Relaxed crystal structures

K2Mn(SO4)2·2H2O (P-1), relaxed in r2SCAN+U:
{"group": "P-1", "cell": {"a": 6.543, "b": 7.311, "c": 10.693, "alpha": 72.75, "beta": 74.06, "gamma": 69.95}, "sites": [["K", "2i", 0.2103, 0.2489, 0.0994], ["K", "2i", 0.2635, 0.7329, 0.43], ["Mn", "2i", 0.2466, 0.0321, 0.7496], ["H", "2i", 0.1614, 0.4316, 0.7173], ["H", "2i", 0.2633, 0.6564, 0.8615], ["H", "2i", 0.3693, 0.6768, 0.7084], ["H", "2i", 0.3658, 0.3357, 0.7922], ["S", "2i", 0.2559, 0.7747, 0.075], ["S", "2i", 0.268, 0.2274, 0.4138], ["O", "2i", 0.0747, 0.3693, 0.36], ["O", "2i", 0.1112, 0.875, 0.1847], ["O", "2i", 0.142, 0.6583, 0.0418], ["O", "2i", 0.1904, 0.1067, 0.5468], ["O", "2i", 0.2348, 0.7271, 0.7722], ["O", "2i", 0.293, 0.3189, 0.729], ["O", "2i", 0.3086, 0.9328, 0.9559], ["O", "2i", 0.393, 0.0869, 0.323], ["O", "2i", 0.4166, 0.3324, 0.4254], ["O", "2i", 0.4646, 0.6447, 0.1183]]}

MnFe2O3(OH)3 (Pmn21), relaxed in r2SCAN+U:
{"group": "Pmn2_1", "cell": {"a": 8.89, "b": 4.461, "c": 5.071}, "sites": [["Mn", "2a", 0, 0.2319, 0], ["Fe", "4b", 0.3363, 0.2135, -0.0098], ["O", "2a", 0, 0.5017, 0.364], ["O", "2a", 0, 1.0122, 0.6428], ["O", "4b", 0.337, 0.5016, 0.3588], ["O", "4b", 0.3372, 0.0017, 0.6464], ["H", "2a", 0, 0.3199, 0.4812], ["H", "4b", 0.3366, 0.3208, 0.4745]]}

MnFe2GaO4(OH)4 (P21), relaxed in r2SCAN:
{"group": "P2_1", "cell": {"a": 11.959, "b": 4.935, "c": 4.428, "beta": 91.5}, "sites": [["Mn", "2a", 0.8118, 0, 0.2309], ["Fe", "2a", 0.0637, 1.0028, 0.2057], ["Fe", "2a", 0.5632, 0.9798, 0.2165], ["Ga", "2a", 0.312, 0.9922, 0.2254], ["O", "2a", 0.809, 0.352, 0.4983], ["O", "2a", 0.8095, 0.6543, 0.0117], ["O", "2a", 0.0675, 0.3652, 0.5052], ["O", "2a", 0.061, 0.6651, 0.0099], ["O", "2a", 0.5659, 0.3386, 0.505], ["O", "2a", 0.5625, 0.6385, 0.0057], ["O", "2a", 0.3172, 0.3365, 0.4814], ["O", "2a", 0.3084, 0.6446, -0.0012], ["H", "2a", 0.8079, 0.4783, 0.3204], ["H", "2a", 0.0655, 0.4887, 0.3262], ["H", "2a", 0.5638, 0.461, 0.3264], ["H", "2a", 0.3143, 0.4646, 0.3071]]}

MnFe2InO4(OH)4 (P21), relaxed in r2SCAN:
{"group": "P2_1", "cell": {"a": 12.321, "b": 5.031, "c": 4.505, "beta": 91.62}, "sites": [["Mn", "2a", 0.8165, 0, 0.2328], ["Fe", "2a", 0.0589, 1.0048, 0.201], ["Fe", "2a", 0.5642, 0.9843, 0.2166], ["In", "2a", 0.3109, 0.9937, 0.227], ["O", "2a", 0.8198, 0.3483, 0.4863], ["O", "2a", 0.8216, 0.666, 0.0205], ["O", "2a", 0.0657, 0.3707, 0.5065], ["O", "2a", 0.0597, 0.6727, 0.0108], ["O", "2a", 0.5568, 0.3358, 0.4916], ["O", "2a", 0.5535, 0.647, 0.0167], ["O", "2a", 0.3151, 0.3561, 0.49], ["O", "2a", 0.3055, 0.6259, 0.9885], ["H", "2a", 0.8218, 0.4767, 0.3165], ["H", "2a", 0.0634, 0.4922, 0.3323], ["H", "2a", 0.5525, 0.4611, 0.3203], ["H", "2a", 0.312, 0.4726, 0.3112]]}

MnFe2AlO4(OH)4 (P21), relaxed in r2SCAN:
{"group": "P2_1", "cell": {"a": 11.832, "b": 4.888, "c": 4.399, "beta": 91.41}, "sites": [["Mn", "2a", 0.8098, 0, 0.2292], ["Fe", "2a", 0.0657, 1.0056, 0.2064], ["Fe", "2a", 0.563, 0.9775, 0.2155], ["Al", "2a", 0.3129, 0.9916, 0.2277], ["O", "2a", 0.8036, 0.355, 0.5037], ["O", "2a", 0.8042, 0.6515, 0.0074], ["O", "2a", 0.0682, 0.3648, 0.5054], ["O", "2a", 0.0616, 0.6649, 0.0097], ["O", "2a", 0.5693, 0.3402, 0.5101], ["O", "2a", 0.5661, 0.6348, 0.0006], ["O", "2a", 0.3186, 0.3273, 0.4758], ["O", "2a", 0.3095, 0.654, 0.0034], ["H", "2a", 0.8031, 0.4788, 0.3215], ["H", "2a", 0.0664, 0.4903, 0.3255], ["H", "2a", 0.5662, 0.4595, 0.3273], ["H", "2a", 0.3156, 0.4619, 0.3056]]}

MnFe2Sn2O7(OH)3 (Pmn21), relaxed in r2SCAN:
{"group": "Pmn2_1", "cell": {"a": 15.315, "b": 4.526, "c": 4.965}, "sites": [["Mn", "2a", 0, 0.2341, 0], ["Fe", "4b", 0.189, 0.2157, 0.9949], ["Sn", "4b", 0.396, 0.2479, 0.0181], ["O", "2a", 0, 0.4844, 0.3679], ["O", "2a", 0, 0.9889, 0.6501], ["O", "4b", 0.2034, 0.491, 0.3541], ["O", "4b", 0.206, 0.9937, 0.6573], ["O", "4b", 0.4034, 0.5406, 0.3426], ["O", "4b", 0.4045, 0.9921, 0.6677], ["H", "2a", 0, 0.3, 0.4822], ["H", "4b", 0.2079, 0.3149, 0.4736]]}

MnFe2Sn2O7(OH)3 (Pmn21), relaxed in r2SCAN+U:
{"group": "Pmn2_1", "cell": {"a": 15.363, "b": 4.519, "c": 4.979}, "sites": [["Mn", "2a", 0, 0.2368, 0], ["Fe", "4b", 0.1898, 0.2199, 0.9945], ["Sn", "4b", 0.3964, 0.2451, 0.0172], ["O", "2a", 0, 0.4875, 0.3698], ["O", "2a", 0, 0.9916, 0.6467], ["O", "4b", 0.2036, 0.4914, 0.3548], ["O", "4b", 0.2059, 0.9957, 0.6555], ["O", "4b", 0.4026, 0.5371, 0.3407], ["O", "4b", 0.4037, 0.9903, 0.6681], ["H", "2a", 0, 0.3015, 0.4826], ["H", "4b", 0.2071, 0.3135, 0.4735]]}
